Computed properties of V3Ir3Ge2Si (P-62m)

V3Ir3Ge2Si was built from Nb3Ru3Ge2Si (P31m; itself a constructed crystal) by replacing Ru by Ir, then replacing Nb by V.

Method
We optimised the atoms and lattice with plane-wave r2SCAN in VASP, keeping the symmetry. We then ran r2SCAN-L (VASP) on the result. For comparison we relaxed it with PBEsol (GPAW) and the machine-learned potential PET-OMat-S.

Computing times, on virtual CPUs of a shared Intel Xeon server
Method | k-points | One run
r2SCAN (VASP) | 6×6×9 | not given
PBEsol (GPAW) | 6×6×9 | 2.5 min on 6 CPUs
r2SCAN-L (VASP) | 6×6×9 | not given
PET-OMat-S | n/a | 1.2 s on 1 CPU
PBEsol+DMFT (w2dynamics) | 12×8×8 | not given
One run is the wall time to compute the 9-atom cell from scratch, at fixed geometry with those k-points, plus any analysis of its bands, orbitals and charges, which differs between methods. DMFT's k-points and times are for primitive cells, which can have fewer atoms, and one run covers its bands and all the iterations of its loop.

r2SCAN tends to overstate a metal's moments. r2SCAN-L is an orbital-free form of r2SCAN, which takes the density's Laplacian in place of the kinetic energy density. The density of states is a broadened average over interpolated bands, and can be 20% or more from the value at the Fermi level itself. The spins were started parallel, and another order may lie lower.

Structure
The crystal is hexagonal, P-62m (No. 189), with a = 6.387 Å, c = 3.704 Å. Its sites are Si 1a (0, 0, 0); Ge 2d (1/3, 2/3, 1/2); V 3f (0, 0.5908, 0); Ir 3g (0, 0.2488, 1/2).

Stability
At 0 K, PET-OMat-S finds it unstable, with imaginary vibration in a supercell of 72 atoms (down to 37i cm⁻¹).

Properties
Formation energy (eV/atom): r2SCAN gives −0.551, PBEsol gives −0.431, PET-OMat-S gives −0.425
Spin moment per atom (μB): r2SCAN gives 0.66, PBEsol gives 0.46, r2SCAN-L gives 0.63
Volume per atom (Å³): r2SCAN gives 14.54, PBEsol gives 14.20, PET-OMat-S gives 14.67
Bulk modulus (GPa): PET-OMat-S gives 182
Density of states at E_F (states/eV per atom): r2SCAN gives 0.33, PBEsol gives 0.96, r2SCAN-L gives 0.58

It has no band gap in r2SCAN, and the states at the Fermi level are mainly V d and Ir d. Dynamical mean-field theory (PBEsol+DMFT in w2dynamics; U = 4.9 eV and J = 0.64 eV on V d) describes the paramagnet at 600 K. Such results depend on U and J. The paramagnet is a metal whose quasiparticles are damped, so its mass enhancement is rough. It has a mass enhancement of 2.7 and unscreened d moments of up to 1.5 μB.